Relaxed structures from a DFT study of interstitial H in amorphous InGaZnO4 of low density (5.24 g/cm³)

They can include metastable forms and reference structures, such as a clean host or a free molecule. Learned potentials proposed many of the starting structures, and made any amorphous part.

A periodic cell (Ga24HIn24O96Zn24, charge -1), relaxed in r2SCAN:
169
Lattice="13.1922 0 0 0 13.1922 0 0 0 13.1922" pbc="T T T"
O 3.674 1.886 0.051
O 9.918 6.722 0.344
O 5.981 8.358 0.336
Ga 8.224 0.741 0.445
O 11.508 2.69 0.362
H 3.101 8.163 0.404
O 12.312 11.706 0.473
In 11.583 0.486 0.583
O 2.723 12.688 0.553
Zn 12.953 3.963 0.743
O 7.21 5.389 0.903
O 0.493 0.831 1.025
Ga 9.91 3.331 1.088
O 12.926 5.936 1.206
O 1.565 9.837 1.393
Zn 7.261 11.169 1.436
O 8.513 2.245 1.461
In 1.032 11.878 1.532
Zn 4.403 6.245 1.718
O 5.418 12.197 1.688
O 3.256 4.596 1.755
O 8.38 12.697 1.802
In 4.077 0.615 1.98
In 10.893 6.484 2.152
Zn 5.896 8.609 2.26
Zn 1.013 2.103 2.38
O 2.777 7.212 2.425
O 10.297 4.48 2.459
In 1.483 5.614 2.524
O 10.975 0.419 2.623
Ga 7.468 5.891 2.612
O 4.263 9.645 2.57
O 0.371 3.838 2.801
Ga 2.566 9.001 2.753
O 5.466 1.988 2.92
O 7.208 9.886 2.881
O 2.77 1.869 3.011
Zn 7.339 2.415 2.97
O 5.808 6.728 2.974
Zn 4.063 3.365 3.056
O 8.923 6.941 3.13
O 0.158 11.901 3.417
Ga 9.269 13.172 3.376
O 7.264 4.294 3.539
O 3.127 12.373 3.451
O 11.914 7.549 3.638
In 4.899 11.275 3.675
Ga 12.299 0.132 3.89
Zn 8.33 8.701 3.95
O 0.389 1.432 4.219
O 8.669 1.501 4.276
Zn 9.996 4.562 4.344
O 1.771 9.263 4.42
O 6.147 12.798 4.384
O 1.236 6.101 4.547
O 4.136 4.391 4.647
Zn 11.447 9.046 4.634
O 9.174 11.754 4.565
Zn 5.043 6.06 4.72
In 2.289 0.518 4.793
Zn 5.469 1.289 4.923
In 0.052 3.414 4.968
O 11.798 4.926 4.965
Ga 12.683 6.487 4.961
Zn 0.781 10.843 4.957
O 4.252 7.689 5.337
O 9.707 9.17 5.346
O 11.352 0.101 5.406
Ga 7.19 4.151 5.358
O 7.255 8.089 5.457
O 5.537 10.429 5.532
In 2.245 7.606 5.615
In 7.321 11.545 5.557
O 3.751 1.605 5.744
O 8.886 4.759 5.795
O 12.247 10.285 5.803
O 6.714 2.501 5.932
Zn 10.655 11.533 5.862
Ga 5.627 8.676 6.009
Ga 8.26 1.491 6.11
Ga 3.493 3.424 6.083
O 1.481 12.256 6.128
O 1.688 3.705 6.201
O 6.319 5.559 6.168
Zn 8.102 6.523 6.206
O 13.163 7.456 6.486
O 12.44 2.735 6.822
O 7.695 13.131 6.867
Ga 9.263 9.051 7.126
In 11.395 1.084 7.224
O 9.489 2.193 7.344
Zn 12.388 9.121 7.497
O 7.947 10.39 7.456
O 4.362 3.859 7.6
O 2.496 7.053 7.67
O 9.028 7.316 7.678
O 10.461 12.428 7.752
Zn 0.708 3.359 7.875
Zn 5.999 4.816 7.939
O 5.561 8.534 7.878
Ga 1.248 12.123 7.923
Ga 0.765 6.638 8.062
O 10.62 9.654 8.257
Zn 8.54 12.289 8.32
O 13.109 0.18 8.539
O 0.277 10.599 8.509
Ga 9.193 3.422 8.721
O 7.752 4.593 8.748
Ga 6.767 9.633 8.735
O 0.2 5.11 8.838
O 2.71 12.373 8.973
In 4.089 7.613 9.086
O 12.973 7.826 9.102
In 11.646 11.543 9.202
O 1.841 2.729 9.281
O 4.977 5.708 9.416
O 2.931 9.332 9.436
O 10.301 4.799 9.497
In 8.758 6.402 9.532
In 3.777 3.782 9.565
Zn 2.739 0.955 9.721
O 5.969 10.904 9.74
O 4.413 1.83 9.891
Zn 11.864 6.195 9.882
O 7.918 8.731 9.857
In 0.951 9.217 10.121
Zn 9.846 9.293 10.139
In 3.917 11.078 10.103
O 9.548 2.278 10.204
O 8.542 12.486 10.195
Ga 13.024 0.938 10.285
O 12.473 2.658 10.452
O 10.41 7.353 10.607
O 11.485 13.146 10.646
Ga 9.707 0.551 10.836
In 0.834 4.031 10.794
O 11.478 10.243 10.785
O 2.688 4.861 11.006
O 5.228 7.92 10.972
O 1.379 0.666 11.238
Zn 6.826 12.17 11.161
In 10.864 3.659 11.272
In 5.724 5.732 11.406
O 7.725 6.326 11.402
O 4.702 12.626 11.401
O 12.446 5.274 11.606
In 5.215 1.593 11.742
O 5.183 3.742 11.744
O 1.36 7.864 11.802
O 0.876 10.493 11.818
In 7.145 8.989 11.888
O 3.639 9.99 12.114
O 9.154 9.347 12.209
O 6.975 0.718 12.337
Ga 10.382 8.046 12.375
Ga 12.294 10.372 12.423
Ga 4.383 8.079 12.632
O 9.803 0.572 12.684
O 9.42 4.109 12.66
Zn 13.143 6.899 12.683
O 6.689 10.92 12.717
Ga 1.97 9.319 12.83
Ga 1.898 1.198 12.925
O 1.312 3.205 12.889
In 3.367 4.114 12.888
Ga 8.514 5.666 12.931
O 4.359 6.147 12.962
O 11.999 8.601 13.029
In 4.566 11.501 13.163

A periodic cell (Ga24HIn24O96Zn24, charge -1), relaxed in HSE06:
169
Lattice="13.1922 0 0 0 13.1922 0 0 0 13.1922" pbc="T T T"
O 3.675 1.879 0.057
O 9.934 6.692 0.328
O 5.966 8.375 0.315
Ga 8.232 0.751 0.438
O 11.518 2.67 0.414
H 3.119 8.193 0.403
O 12.313 11.71 0.454
In 11.578 0.483 0.603
O 2.714 12.693 0.569
Zn 12.96 3.951 0.761
O 7.231 5.385 0.891
O 0.489 0.828 1.024
Ga 9.923 3.33 1.096
O 12.933 5.926 1.212
O 1.578 9.853 1.379
Zn 7.253 11.182 1.432
O 8.519 2.251 1.453
In 1.013 11.878 1.509
O 3.251 4.596 1.748
Zn 4.381 6.254 1.701
O 5.391 12.179 1.682
O 8.377 12.709 1.798
In 4.075 0.602 1.997
In 10.873 6.476 2.146
Zn 5.889 8.612 2.246
Zn 1.022 2.089 2.391
O 2.748 7.217 2.385
O 10.304 4.481 2.468
In 1.482 5.61 2.524
O 10.979 0.383 2.634
Ga 7.463 5.888 2.596
O 4.26 9.628 2.621
Ga 2.559 8.999 2.744
O 0.396 3.832 2.821
O 5.464 1.977 2.921
O 7.213 9.876 2.856
O 2.776 1.854 3.016
Zn 7.339 2.42 2.959
O 5.801 6.719 2.952
Zn 4.058 3.358 3.056
O 8.913 6.946 3.094
O 0.179 11.901 3.403
Ga 9.265 13.157 3.377
O 7.264 4.298 3.534
O 3.159 12.383 3.483
O 11.883 7.51 3.65
In 4.904 11.268 3.683
Ga 12.311 0.116 3.892
Zn 8.316 8.69 3.944
O 0.399 1.415 4.227
O 8.675 1.487 4.272
Zn 10.039 4.553 4.362
O 1.773 9.252 4.417
O 6.141 12.787 4.393
O 1.248 6.132 4.533
O 4.132 4.391 4.645
Zn 11.419 9.021 4.635
O 9.163 11.753 4.58
Zn 5.059 6.058 4.718
In 2.298 0.507 4.804
Zn 5.467 1.288 4.925
In 0.07 3.389 4.975
O 11.835 4.9 4.987
Ga 12.696 6.472 4.96
Zn 0.782 10.836 4.953
Ga 7.207 4.151 5.348
O 11.374 0.081 5.41
O 4.256 7.674 5.364
O 7.233 8.061 5.436
O 9.689 9.146 5.362
O 5.557 10.425 5.53
In 2.256 7.612 5.612
In 7.315 11.561 5.572
O 3.741 1.61 5.742
O 8.891 4.773 5.779
O 12.243 10.265 5.783
O 6.734 2.502 5.917
Zn 10.659 11.523 5.864
Ga 5.63 8.677 6.011
Ga 8.269 1.488 6.103
Ga 3.489 3.428 6.078
O 1.485 12.247 6.134
O 1.688 3.72 6.201
O 6.322 5.534 6.171
Zn 8.088 6.521 6.224
O 13.147 7.443 6.488
O 12.457 2.701 6.817
O 7.699 13.139 6.869
Ga 9.253 9.05 7.141
In 11.406 1.066 7.214
O 9.506 2.183 7.336
Zn 12.387 9.128 7.498
O 7.945 10.393 7.459
O 4.351 3.848 7.602
O 2.487 7.084 7.668
O 8.962 7.333 7.718
O 10.477 12.422 7.759
Zn 0.702 3.378 7.875
Zn 5.995 4.795 7.943
O 5.568 8.55 7.881
Ga 1.247 12.126 7.928
Ga 0.763 6.648 8.053
O 10.618 9.646 8.255
Zn 8.551 12.298 8.319
O 13.115 0.182 8.541
O 0.273 10.606 8.525
Ga 9.197 3.403 8.716
O 7.763 4.57 8.736
Ga 6.757 9.661 8.742
O 0.213 5.124 8.839
O 2.709 12.381 8.97
In 4.105 7.62 9.072
O 12.991 7.837 9.107
In 11.652 11.544 9.211
O 1.828 2.732 9.286
O 4.961 5.702 9.416
O 2.952 9.337 9.434
In 3.749 3.785 9.549
O 10.308 4.79 9.483
In 8.769 6.36 9.535
Zn 2.752 0.96 9.735
O 5.946 10.958 9.695
O 4.409 1.865 9.922
Zn 11.876 6.209 9.886
O 7.892 8.802 9.9
In 0.991 9.204 10.111
Zn 9.821 9.294 10.146
In 3.918 11.095 10.091
O 9.561 2.283 10.204
O 8.533 12.525 10.19
Ga 13.031 0.944 10.284
O 12.48 2.66 10.486
O 10.392 7.351 10.603
O 11.487 13.161 10.623
Ga 9.718 0.557 10.84
In 0.837 4.026 10.808
O 11.394 10.296 10.805
O 2.692 4.828 11.017
O 5.215 7.918 10.957
Zn 6.811 12.201 11.144
O 1.38 0.677 11.243
In 10.869 3.673 11.25
In 5.71 5.732 11.399
O 7.722 6.266 11.373
O 4.692 12.652 11.391
O 12.456 5.278 11.591
In 5.22 1.622 11.759
O 5.201 3.753 11.799
O 1.373 7.875 11.809
O 0.846 10.478 11.787
In 7.141 9.025 11.909
O 3.627 10.025 12.1
O 6.967 0.739 12.347
O 9.135 9.318 12.266
Ga 10.371 8.034 12.376
Ga 12.272 10.37 12.407
Ga 4.377 8.081 12.61
O 9.814 0.57 12.687
O 9.459 4.102 12.66
Zn 13.152 6.904 12.694
O 6.674 10.946 12.7
Ga 1.971 9.342 12.815
Ga 1.899 1.202 12.931
O 1.32 3.205 12.899
In 3.376 4.106 12.894
Ga 8.522 5.645 12.911
O 4.354 6.157 12.945
O 11.991 8.599 13.002
In 4.558 11.532 13.139

A periodic cell (Ga24HIn24O96Zn24, charge +1), relaxed in r2SCAN:
169
Lattice="13.1922 0 0 0 13.1922 0 0 0 13.1922" pbc="T T T"
O 3.649 1.836 0.055
O 11.511 2.697 0.341
O 10.115 6.507 0.276
O 5.908 8.299 0.388
Ga 8.197 0.764 0.46
O 12.3 11.717 0.477
O 2.684 12.634 0.523
In 11.568 0.488 0.579
Zn 12.959 3.962 0.769
O 7.188 5.469 0.863
O 0.488 0.835 1.024
Ga 9.91 3.31 1.105
O 12.971 5.932 1.201
Zn 7.146 11.266 1.312
O 8.497 2.245 1.487
O 1.466 9.838 1.541
H 8.188 9.178 1.583
In 1.005 11.909 1.596
O 3.323 4.622 1.741
Zn 4.476 6.252 1.659
O 5.309 12.055 1.704
O 8.289 12.7 1.823
In 4.068 0.589 1.943
O 2.777 7.331 2.027
In 10.989 6.418 2.15
Zn 5.878 8.57 2.281
Zn 1.014 2.135 2.354
O 7.675 9.531 2.357
O 10.383 4.414 2.485
In 1.559 5.681 2.462
O 10.916 0.417 2.609
Ga 7.477 5.844 2.599
O 0.455 3.893 2.804
Ga 2.594 8.987 2.789
O 4.333 9.579 2.783
O 5.451 1.949 2.906
O 2.77 1.856 2.981
Zn 7.326 2.374 2.999
Zn 4.069 3.349 3.041
O 5.825 6.703 2.99
O 8.997 6.816 3.1
O 0.049 11.9 3.426
O 2.964 12.364 3.411
Ga 9.238 13.131 3.385
O 7.269 4.265 3.534
O 11.981 7.593 3.595
In 4.717 11.332 3.789
Ga 12.239 0.165 3.887
Zn 8.509 8.532 3.958
O 0.34 1.463 4.177
O 8.603 1.434 4.294
Zn 10.04 4.656 4.352
O 1.363 6.292 4.447
O 1.858 9.313 4.468
O 6.013 12.807 4.459
O 4.134 4.395 4.619
Zn 11.558 9.106 4.582
O 9.118 11.695 4.574
Zn 5.058 6.041 4.737
In 2.239 0.582 4.774
Zn 5.429 1.361 4.944
In 0.035 3.449 4.935
O 11.865 5.033 4.939
Ga 12.801 6.566 4.919
Zn 0.796 10.881 4.917
O 9.814 9.054 5.322
O 11.265 0.133 5.389
Ga 7.228 4.171 5.357
O 4.301 7.659 5.428
O 7.305 8.072 5.386
O 5.605 10.384 5.48
In 7.283 11.619 5.622
O 3.689 1.663 5.742
In 2.298 7.69 5.721
O 8.915 4.798 5.799
O 12.275 10.331 5.808
O 6.71 2.535 5.943
Zn 10.646 11.548 5.869
Ga 5.705 8.652 6.022
Ga 8.246 1.51 6.131
Ga 3.442 3.488 6.066
O 1.437 12.308 6.091
O 1.649 3.854 6.181
O 6.345 5.567 6.184
Zn 8.111 6.53 6.269
O 0.084 7.49 6.505
O 12.436 2.743 6.777
O 7.668 13.173 6.925
Ga 9.325 9.053 7.08
In 11.381 1.1 7.213
O 9.493 2.206 7.345
O 8.034 10.398 7.427
Zn 12.499 9.175 7.481
O 4.336 3.925 7.573
Zn 0.662 3.426 7.843
O 2.533 7.18 7.798
O 8.912 7.394 7.78
O 10.464 12.423 7.768
Zn 6.013 4.797 7.945
O 5.683 8.573 7.904
Ga 1.188 12.192 7.879
Ga 0.801 6.679 8.121
O 10.713 9.624 8.195
Zn 8.546 12.325 8.354
O 13.064 0.214 8.532
O 0.316 10.64 8.576
Ga 9.212 3.406 8.743
O 7.763 4.567 8.758
Ga 6.886 9.694 8.758
O 2.721 12.536 8.793
O 0.188 5.155 8.85
In 4.209 7.661 9.105
O 1.821 2.788 9.231
O 13.034 7.879 9.182
In 11.644 11.56 9.238
In 3.74 3.835 9.521
O 10.314 4.809 9.529
O 5.018 5.709 9.458
O 6.06 11.127 9.503
In 8.766 6.333 9.567
O 3.099 9.444 9.576
Zn 2.702 1.05 9.687
In 4.038 11.304 9.757
O 4.393 1.896 9.938
Zn 11.86 6.218 9.918
O 8.005 8.962 10.022
Zn 9.951 9.191 9.964
O 9.575 2.276 10.213
In 1.112 9.213 10.155
O 8.536 12.524 10.223
Ga 13.007 0.969 10.283
O 12.464 2.687 10.435
O 10.367 7.391 10.673
O 11.506 13.159 10.697
In 0.825 4.042 10.79
Ga 9.723 0.556 10.859
O 11.176 10.378 10.873
O 2.688 4.85 11.012
O 5.32 7.978 10.957
Zn 6.824 12.159 11.147
O 1.381 0.682 11.199
In 10.864 3.652 11.321
O 7.736 6.341 11.421
O 4.601 12.548 11.355
In 5.742 5.706 11.456
O 12.442 5.28 11.602
In 5.204 1.617 11.769
O 0.775 10.458 11.815
O 5.207 3.757 11.911
O 1.432 7.821 11.94
In 7.165 8.919 11.986
O 6.879 0.641 12.413
Ga 12.174 10.414 12.406
Ga 10.312 8.047 12.477
Ga 4.39 8.054 12.574
O 6.557 10.877 12.643
O 9.77 0.574 12.706
O 9.339 4.014 12.657
Zn 13.094 6.874 12.666
O 3.475 9.627 12.687
Ga 1.875 1.167 12.905
O 1.304 3.196 12.888
In 3.327 4.089 12.894
Ga 8.56 5.641 12.939
O 4.239 6.239 12.896
O 11.987 8.618 12.971
O 8.937 9.074 12.988
Ga 1.676 9.301 12.997
In 4.439 11.425 13.104

A periodic cell (Ga24HIn24O96Zn24, charge +1), relaxed in HSE06:
169
Lattice="13.1922 0 0 0 13.1922 0 0 0 13.1922" pbc="T T T"
O 3.648 1.825 0.062
O 10.097 6.521 0.276
Ga 8.204 0.776 0.448
O 11.514 2.684 0.382
O 5.919 8.318 0.366
O 12.288 11.726 0.455
O 2.673 12.633 0.542
In 11.559 0.493 0.598
Zn 12.962 3.953 0.786
O 7.201 5.46 0.855
O 0.48 0.833 1.021
Ga 9.917 3.317 1.11
O 12.963 5.927 1.211
Zn 7.138 11.285 1.304
O 8.5 2.254 1.472
O 1.471 9.844 1.531
Zn 4.449 6.256 1.649
H 8.178 9.194 1.59
In 0.974 11.902 1.558
O 3.307 4.624 1.737
O 5.294 12.053 1.691
O 8.294 12.713 1.811
In 4.062 0.578 1.961
O 2.755 7.329 2.042
In 10.963 6.417 2.143
Zn 5.873 8.569 2.262
Zn 1.021 2.122 2.366
O 7.662 9.543 2.354
O 10.377 4.425 2.491
In 1.547 5.681 2.467
O 10.926 0.39 2.619
Ga 7.469 5.841 2.587
O 0.467 3.887 2.816
Ga 2.593 8.993 2.786
O 4.333 9.576 2.796
O 5.449 1.938 2.905
O 2.774 1.846 2.985
Zn 7.325 2.381 2.985
Zn 4.065 3.344 3.044
O 5.816 6.699 2.97
O 8.979 6.829 3.07
O 0.086 11.913 3.411
Ga 9.237 13.125 3.381
O 7.26 4.27 3.53
O 3.018 12.38 3.451
O 11.948 7.548 3.614
In 4.739 11.324 3.79
Ga 12.256 0.155 3.889
Zn 8.485 8.516 3.962
O 0.354 1.453 4.189
O 8.617 1.431 4.286
Zn 10.08 4.634 4.375
O 1.36 6.295 4.447
O 1.861 9.302 4.467
O 6.035 12.79 4.453
O 4.138 4.391 4.624
Zn 11.524 9.077 4.583
O 9.12 11.702 4.579
Zn 5.068 6.042 4.736
In 2.25 0.572 4.784
Zn 5.436 1.343 4.941
In 0.062 3.429 4.947
Ga 12.803 6.543 4.928
Zn 0.8 10.877 4.914
O 11.894 4.998 4.971
Ga 7.233 4.167 5.348
O 9.789 9.043 5.331
O 11.296 0.118 5.394
O 4.3 7.651 5.443
O 7.285 8.047 5.389
O 5.628 10.381 5.473
In 7.292 11.621 5.625
O 3.693 1.657 5.736
In 2.301 7.685 5.709
O 8.912 4.801 5.784
O 12.272 10.31 5.782
O 6.729 2.528 5.926
Zn 10.655 11.544 5.869
Ga 5.7 8.655 6.026
Ga 8.258 1.507 6.12
Ga 3.454 3.478 6.066
O 1.441 12.304 6.096
O 1.663 3.841 6.185
O 6.343 5.542 6.19
Zn 8.097 6.518 6.289
O 0.082 7.48 6.503
O 12.456 2.718 6.777
O 7.681 13.173 6.914
Ga 9.311 9.043 7.089
In 11.394 1.09 7.204
O 9.508 2.196 7.339
O 8.031 10.395 7.426
Zn 12.497 9.182 7.477
O 4.334 3.899 7.586
Zn 0.663 3.441 7.848
O 2.534 7.203 7.79
O 8.88 7.396 7.806
O 10.481 12.421 7.771
O 5.671 8.593 7.906
Ga 1.191 12.2 7.882
Zn 6.007 4.781 7.954
Ga 0.808 6.693 8.117
O 10.706 9.615 8.184
Zn 8.558 12.334 8.349
O 13.072 0.22 8.534
O 0.312 10.652 8.578
Ga 9.215 3.391 8.737
O 7.774 4.551 8.748
Ga 6.875 9.713 8.757
O 2.723 12.54 8.794
O 0.21 5.17 8.854
In 4.212 7.67 9.098
O 1.81 2.788 9.245
O 13.051 7.891 9.18
In 11.652 11.563 9.238
In 3.714 3.835 9.513
O 10.32 4.801 9.516
O 4.995 5.708 9.461
O 6.04 11.148 9.478
In 8.774 6.302 9.566
O 3.098 9.447 9.591
Zn 2.713 1.049 9.71
In 4.032 11.307 9.747
Zn 11.87 6.225 9.915
O 4.388 1.926 9.98
O 7.99 9.017 10.036
Zn 9.942 9.192 9.958
O 9.583 2.283 10.213
In 1.115 9.217 10.157
O 8.521 12.561 10.215
Ga 13.01 0.971 10.284
O 12.471 2.686 10.473
O 10.352 7.39 10.666
O 11.501 13.166 10.67
In 0.826 4.039 10.804
Ga 9.727 0.562 10.857
O 5.321 7.982 10.942
O 11.171 10.389 10.861
O 2.691 4.818 11.028
Zn 6.802 12.186 11.13
O 1.376 0.688 11.209
In 10.866 3.664 11.303
O 4.582 12.541 11.347
In 5.725 5.709 11.45
O 7.728 6.291 11.393
O 12.447 5.282 11.592
In 5.212 1.655 11.796
O 0.766 10.451 11.812
O 1.419 7.833 11.94
O 5.218 3.775 11.97
In 7.162 8.966 11.982
O 6.876 0.666 12.411
Ga 12.164 10.411 12.394
Ga 10.298 8.049 12.471
Ga 4.405 8.069 12.557
O 6.545 10.902 12.631
O 9.779 0.577 12.703
O 9.38 4.028 12.659
Zn 13.089 6.877 12.679
O 3.48 9.632 12.699
Ga 1.873 1.17 12.913
O 1.31 3.195 12.9
In 3.328 4.08 12.905
Ga 8.557 5.634 12.923
O 4.237 6.262 12.884
O 11.969 8.624 12.959
O 8.932 9.084 12.97
Ga 1.683 9.305 12.99
In 4.426 11.442 13.094

A periodic cell (Ga24HIn24O96Zn24, charge +1), relaxed in r2SCAN:
169
Lattice="13.1922 0 0 0 13.1922 0 0 0 13.1922" pbc="T T T"
O 3.624 1.815 0.085
In 4.168 11.342 0.118
O 11.452 2.714 0.333
O 9.976 6.716 0.318
O 6.015 8.62 0.3
Ga 8.189 0.755 0.446
O 12.202 11.723 0.45
In 11.515 0.523 0.586
O 2.585 12.65 0.605
Zn 12.905 3.938 0.802
O 7.148 5.558 0.828
O 0.419 0.844 1.039
Ga 9.862 3.361 1.081
O 12.868 5.913 1.217
O 8.447 2.29 1.42
O 1.368 9.819 1.512
Zn 7.219 11.246 1.549
In 0.867 11.875 1.537
O 5.375 12.117 1.56
Zn 4.357 6.294 1.716
O 3.272 4.634 1.764
O 8.358 12.759 1.839
In 4.095 0.592 2.003
O 2.651 7.335 2.019
In 10.86 6.5 2.182
Zn 5.859 8.646 2.255
Zn 1.013 2.106 2.387
O 10.267 4.489 2.466
In 1.464 5.668 2.461
O 4.191 9.676 2.513
O 10.967 0.47 2.631
Ga 7.421 5.931 2.578
O 0.405 3.859 2.804
Ga 2.507 9.009 2.774
O 5.462 1.979 2.902
O 5.756 6.78 2.947
O 2.773 1.869 2.993
Zn 7.329 2.431 2.974
O 7.107 9.944 2.962
Zn 4.063 3.363 3.074
O 8.875 6.996 3.058
Ga 9.276 0.022 3.401
O 0.121 11.929 3.45
O 7.178 4.336 3.489
O 3.182 12.387 3.466
O 11.924 7.561 3.64
In 4.905 11.235 3.699
Ga 12.286 0.182 3.906
Zn 8.306 8.721 3.937
O 0.402 1.453 4.229
O 8.67 1.552 4.273
O 6.159 12.79 4.322
Zn 10.057 4.529 4.37
O 1.311 6.218 4.46
O 1.792 9.281 4.456
Zn 11.457 9.073 4.614
O 9.188 11.771 4.555
O 4.157 4.4 4.654
Zn 5.051 6.074 4.733
In 2.3 0.526 4.787
Zn 5.47 1.268 4.918
Ga 12.75 6.517 4.939
In 0.088 3.431 4.974
O 11.854 4.958 4.957
Zn 0.772 10.856 4.961
Ga 7.164 4.167 5.313
O 4.251 7.717 5.303
O 9.706 9.165 5.29
O 11.321 0.143 5.405
O 7.235 8.068 5.424
In 7.334 11.556 5.533
O 5.528 10.451 5.574
O 3.752 1.627 5.735
O 8.867 4.756 5.744
In 2.261 7.652 5.685
O 12.254 10.29 5.812
O 6.696 2.518 5.904
Zn 10.665 11.556 5.857
Ga 5.634 8.687 6.002
Ga 8.247 1.521 6.106
Ga 3.505 3.442 6.093
O 1.483 12.271 6.113
O 1.707 3.8 6.219
O 6.317 5.561 6.185
Zn 8.106 6.521 6.183
O 0.067 7.444 6.5
O 12.462 2.743 6.818
O 7.681 13.15 6.842
Ga 9.312 9.044 7.076
In 11.383 1.113 7.223
O 9.481 2.209 7.343
O 8.001 10.389 7.398
Zn 12.465 9.127 7.499
O 4.381 3.833 7.628
O 9.063 7.309 7.637
O 2.558 7.111 7.744
O 10.459 12.444 7.744
Zn 0.712 3.381 7.873
O 5.584 8.559 7.877
Ga 1.249 12.152 7.902
Zn 6.012 4.802 7.952
Ga 0.827 6.65 8.107
O 10.677 9.641 8.2
Zn 8.53 12.321 8.301
O 13.105 0.178 8.544
O 0.346 10.606 8.529
Ga 9.19 3.41 8.734
Ga 6.838 9.65 8.68
O 7.751 4.592 8.781
O 0.234 5.123 8.864
O 2.748 12.454 8.898
In 4.167 7.619 9.111
O 13.053 7.854 9.137
In 11.668 11.551 9.157
O 1.847 2.743 9.279
O 10.309 4.779 9.492
O 4.989 5.676 9.487
In 8.788 6.386 9.487
In 3.766 3.767 9.572
O 3.046 9.363 9.622
O 6.066 10.994 9.619
Zn 2.683 0.988 9.747
Zn 11.885 6.142 9.845
O 7.989 8.737 9.79
In 4.033 11.179 9.88
O 4.38 1.807 10.038
Zn 9.924 9.246 10.047
O 9.542 2.272 10.213
In 1.024 9.228 10.167
O 8.53 12.49 10.176
Ga 12.99 0.921 10.296
O 12.465 2.647 10.452
O 10.457 7.324 10.56
O 11.48 10.248 10.73
O 11.469 13.12 10.655
Ga 9.696 0.538 10.822
In 0.828 4.002 10.816
O 5.351 7.971 10.937
O 2.702 4.8 11.061
O 1.35 0.65 11.25
Zn 6.815 12.158 11.163
In 10.848 3.639 11.29
O 7.732 6.423 11.404
In 5.747 5.689 11.468
O 4.706 12.29 11.539
O 12.429 5.237 11.594
In 7.28 8.761 11.819
In 5.212 1.616 11.861
O 1.379 7.752 11.899
O 0.845 10.456 11.874
O 5.204 3.755 11.953
O 9.248 9.292 12.163
O 6.927 0.673 12.34
Ga 10.488 7.999 12.327
Ga 12.217 10.417 12.38
O 9.365 4.124 12.641
Ga 4.494 8.098 12.581
H 8.343 10.797 12.595
O 9.752 0.56 12.674
Zn 13.109 6.787 12.675
O 3.418 9.551 12.676
O 7.381 10.963 12.7
Ga 1.823 1.191 12.947
O 1.28 3.182 12.927
In 3.32 4.071 12.941
Ga 8.538 5.71 12.928
O 4.313 6.309 12.946
O 12.066 8.619 12.996
Ga 1.622 9.174 13.011
